Relaxed point defects in Ba4Pt3Si20 (Pm-3n)

Each is one defect in a periodic cell, named by the atoms that it adds and removes. Nearby atoms may have rearranged, and its site needn't be the most stable one. Unless it was free, the lattice is the bulk crystal's, which may come from another functional.

One Ba vacancy (Ba7Pt6Si40), relaxed in r2SCAN:
53
Lattice="10.3732 0 0 0 10.3732 0 0 0 10.3732" pbc="T T T"
Si 3.219 1.23 0
Si 7.154 1.23 0
Pt 5.187 2.59 0
Ba 2.587 5.187 0
Ba 7.786 5.187 0
Pt 5.187 7.783 0
Si 3.219 9.143 0
Si 7.154 9.143 0
Si 0 3.219 1.23
Si 0 7.154 1.23
Si 1.881 1.881 1.881
Si 8.492 1.881 1.881
Si 1.881 8.492 1.881
Si 8.492 8.492 1.881
Si 5.187 3.943 1.962
Si 5.187 6.43 1.962
Ba 5.187 0 2.587
Pt 0 5.187 2.59
Si 1.23 0 3.219
Si 9.143 0 3.219
Si 3.261 3.261 3.261
Si 7.112 3.261 3.261
Si 3.261 7.112 3.261
Si 7.112 7.112 3.261
Si 1.962 5.187 3.943
Si 8.411 5.187 3.943
Pt 2.59 0 5.187
Pt 7.783 0 5.187
Si 3.943 1.962 5.187
Si 6.43 1.962 5.187
Ba 0 2.587 5.187
Ba 5.187 5.187 5.187
Ba 0 7.786 5.187
Si 3.943 8.411 5.187
Si 6.43 8.411 5.187
Si 1.962 5.187 6.43
Si 8.411 5.187 6.43
Si 3.261 3.261 7.112
Si 7.112 3.261 7.112
Si 3.261 7.112 7.112
Si 7.112 7.112 7.112
Si 1.23 0 7.154
Si 9.143 0 7.154
Ba 5.187 0 7.786
Pt 0 5.187 7.783
Si 5.187 3.943 8.411
Si 5.187 6.43 8.411
Si 1.881 1.881 8.492
Si 8.492 1.881 8.492
Si 1.881 8.492 8.492
Si 8.492 8.492 8.492
Si 0 3.219 9.143
Si 0 7.154 9.143
